Relaxed crystal structures

Cs2Pd3SnSe6 (R-3m), relaxed in r2SCAN+rVV10:
{"group": "R-3m", "cell": {"a": 7.427, "c": 21.257}, "sites": [["Cs", "6c", 0, 0, 0.2002], ["Pd", "9e", 0.5, 0, 0], ["Sn", "3a", 0, 0, 0], ["Se", "18h", 0.1792, -0.1792, 0.0641]]}

Cs2Pt3SnTe6 (R-3m), relaxed in r2SCAN+rVV10:
{"group": "R-3m", "cell": {"a": 8.077, "c": 21.109}, "sites": [["Cs", "6c", 0, 0, 0.2077], ["Pt", "9e", 0.5, 0, 0], ["Sn", "3a", 0, 0, 0], ["Te", "18h", 0.1824, -0.1824, 0.0669]]}

Cs2Pt3HfTe6 (R-3m), relaxed in r2SCAN+rVV10:
{"group": "R-3m", "cell": {"a": 7.894, "c": 21.846}, "sites": [["Cs", "6c", 0, 0, 0.2091], ["Pt", "9e", 0.5, 0, 0], ["Hf", "3a", 0, 0, 0], ["Te", "18h", 0.1796, -0.1796, 0.0687]]}

Cs2NaPt3IrTe6 (R-3m), relaxed in r2SCAN+rVV10:
{"group": "R-3m", "cell": {"a": 8.005, "c": 21.328}, "sites": [["Cs", "6c", 0, 0, 0.2075], ["Na", "3b", 0, 0, 0.5], ["Pt", "9e", 0.5, 0, 0], ["Ir", "3a", 0, 0, 0], ["Te", "18h", 0.1696, -0.1696, 0.0605]]}

Cs2NaPd3IrTe6 (R-3m), relaxed in r2SCAN+rVV10:
{"group": "R-3m", "cell": {"a": 7.988, "c": 21.329}, "sites": [["Cs", "6c", 0, 0, 0.2071], ["Na", "3b", 0, 0, 0.5], ["Pd", "9e", 0.5, 0, 0], ["Ir", "3a", 0, 0, 0], ["Te", "18h", 0.1691, -0.1691, 0.0613]]}

Cs2PtIr2Te6 (P-31m), relaxed in r2SCAN+rVV10:
{"group": "P-31m", "cell": {"a": 7.003, "c": 8.592}, "sites": [["Cs", "2d", "1/3", "2/3", 0.5], ["Ir", "2c", "1/3", "2/3", 0], ["Pt", "1a", 0, 0, 0], ["Te", "6k", 0.3341, 0, 0.1544]]}

CsPt2As3 (R-3m), relaxed in r2SCAN:
{"group": "R-3m", "cell": {"a": 7.987, "c": 20.056}, "sites": [["Cs", "6c", 0, 0, 0.1978], ["Pt", "9e", 0.5, 0, 0], ["Pt", "3a", 0, 0, 0], ["As", "18h", 0.1689, -0.1689, 0.0444]]}

Cs2NaPt3RhTe6 (R-3m), relaxed in r2SCAN+rVV10:
{"group": "R-3m", "cell": {"a": 7.992, "c": 21.378}, "sites": [["Cs", "6c", 0, 0, 0.2079], ["Na", "3b", 0, 0, 0.5], ["Pt", "9e", 0.5, 0, 0], ["Rh", "3a", 0, 0, 0], ["Te", "18h", 0.1696, -0.1696, 0.0606]]}

Cs2NaNi3RhTe6 (R-3m), relaxed in r2SCAN+rVV10:
{"group": "R-3m", "cell": {"a": 7.807, "c": 21.135}, "sites": [["Cs", "6c", 0, 0, 0.2064], ["Na", "3b", 0, 0, 0.5], ["Ni", "9e", 0.5, 0, 0], ["Rh", "3a", 0, 0, 0], ["Te", "18h", 0.1749, -0.1749, 0.058]]}

Cs2KNi3RhTe6 (R-3m), relaxed in r2SCAN+rVV10:
{"group": "R-3m", "cell": {"a": 7.831, "c": 22.252}, "sites": [["Cs", "6c", 0, 0, 0.208], ["K", "3b", 0, 0, 0.5], ["Ni", "9e", 0.5, 0, 0], ["Rh", "3a", 0, 0, 0], ["Te", "18h", 0.173, -0.173, 0.0548]]}

Cs2LiNi3RhTe6 (R-3m), relaxed in r2SCAN+rVV10:
{"group": "R-3m", "cell": {"a": 7.787, "c": 20.409}, "sites": [["Cs", "6c", 0, 0, 0.2073], ["Li", "3b", 0, 0, 0.5], ["Ni", "9e", 0.5, 0, 0], ["Rh", "3a", 0, 0, 0], ["Te", "18h", 0.1764, -0.1764, 0.0604]]}

Cs2NaCoPd3Te6 (R-3m), relaxed in r2SCAN:
{"group": "R-3m", "cell": {"a": 7.884, "c": 21.977}, "sites": [["Cs", "6c", 0, 0, 0.2079], ["Na", "3b", 0, 0, 0.5], ["Pd", "9e", 0.5, 0, 0], ["Co", "3a", 0, 0, 0], ["Te", "18h", 0.1651, -0.1651, 0.0601]]}

Cs2LiPd3RhTe6 (R-3m), relaxed in r2SCAN+rVV10:
{"group": "R-3m", "cell": {"a": 7.948, "c": 20.848}, "sites": [["Cs", "6c", 0, 0, 0.2079], ["Li", "3b", 0, 0, 0.5], ["Pd", "9e", 0.5, 0, 0], ["Rh", "3a", 0, 0, 0], ["Te", "18h", 0.1706, -0.1706, 0.0637]]}

Cs2NaNi2PtRhTe6 (C2/m), relaxed in r2SCAN+rVV10:
{"group": "C2/m", "cell": {"a": 13.492, "b": 7.934, "c": 8.355, "beta": 122.02}, "sites": [["Cs", "4i", 0.2079, 0, 0.6197], ["Na", "2d", 0, 0.5, 0.5], ["Ni", "4e", 0.25, 0.25, 0], ["Pt", "2b", 0, 0.5, 0], ["Rh", "2a", 0, 0, 0], ["Te", "4i", 0.2331, 0, 0.1708], ["Te", "8j", -0.0306, 0.253, 0.1795]]}

Cs2NaNiPd2RhTe6 (C2/m), relaxed in r2SCAN+rVV10:
{"group": "C2/m", "cell": {"a": 13.85, "b": 7.826, "c": 8.515, "beta": 123.42}, "sites": [["Cs", "4i", 0.2064, 0, 0.6214], ["Na", "2d", 0, 0.5, 0.5], ["Pd", "4e", 0.25, 0.25, 0], ["Ni", "2b", 0, 0.5, 0], ["Rh", "2a", 0, 0, 0], ["Te", "4i", 0.2306, 0, 0.188], ["Te", "8j", -0.0221, 0.2638, 0.1777]]}

Cs2NaNi3RhTe6 (R-3m), relaxed in r2SCAN:
{"group": "R-3m", "cell": {"a": 7.851, "c": 21.456}, "sites": [["Cs", "6c", 0, 0, 0.2061], ["Na", "3b", 0, 0, 0.5], ["Ni", "9e", 0.5, 0, 0], ["Rh", "3a", 0, 0, 0], ["Te", "18h", 0.1752, -0.1752, 0.0569]]}
